Monoclinic CsLiPdO2 from first principles

This crystal was modelled from Rb2PdO2 (Immm; itself a constructed crystal) by replacing 50% of the Rb by K in an ordered pattern, then replacing Rb by Cs, then replacing K by Li.

Method
Our DFT code relaxed the cell in PBEsol, with our DFT code's soft PAW datasets, plane waves to 420 eV, Gaussian smearing of 0.1 eV. A copy was also relaxed with the hybrid HSE06 (our DFT code) and mBEEF (VASP).

Computing times, on virtual CPUs of a shared AMD EPYC server
Method | k-points | One run
PBEsol (our DFT code) | 6×6×5 | 52 s on 1 CPU
mBEEF (VASP) | 6×6×5 | not given
HISS (our DFT code) | 6×6×5 | 60 s on 4 CPUs
HSE06 (our DFT code) | 6×6×5 | 63 s on 4 CPUs
HSE06 (VASP) | 3×3×3 | not given
One run is the wall time to compute the 10-atom cell from scratch, at fixed geometry with those k-points, plus any analysis of its bands, orbitals and charges, which differs between methods.

An atom moved by 1.7 Å as the cell relaxed, so its bonds may not be those that it was built with. The cell's proportions changed by 37% as it relaxed. A machine-learned potential finds that this structure, once disturbed, distorts and gains at least 26 meV per atom. mBEEF is a meta-GGA that was fitted to molecules, solids and adsorption together. mBEEF typically makes a semiconductor's gap 0.5 eV too narrow.

Properties
Property | PBEsol | HSE06 | mBEEF
Band gap (eV) | 1.14 | 2.42 | 1.58
Formation energy (eV/atom) | −1.131 | −1.147 | −1.325
Volume per atom (Å³) | 18.08 | 18.52 | 18.83
Harmonic-mean electron mass (m_e) | 0.615 | 0.624 | 0.634
Harmonic-mean hole mass (m_e) | n/a | 2.30 | n/a
Highest TO phonon at Γ (cm⁻¹) | 570 | 596 | n/a

In PBEsol the gap is nearly direct; the valence edge is mainly O p and Pd d. The hybrid HISS in our DFT code disagrees on the band gap, giving 3.04 eV. PBEsol in the program VASP has no result, as it relaxes the crystal to another structure. Local-orbital LDA in the program SIESTA has no result, as its relaxation didn't settle in 14 steps.

Stability
At 0 K, PBEsol finds it unstable, with imaginary vibration at the zone centre (down to 29i cm⁻¹).

Structure
Monoclinic, C2/m (No. 12), with a = 11.925 Å, b = 5.585 Å, c = 5.820 Å, β = 111.1°
O 4h (0, 0.250, 1/2), 4g (0, 0.253, 0)
Li 4i (0.4872, 0, 0.262)
Cs 4i (0.7357, 0, 0.259)
Pd 4i (0.0049, 0, 0.251)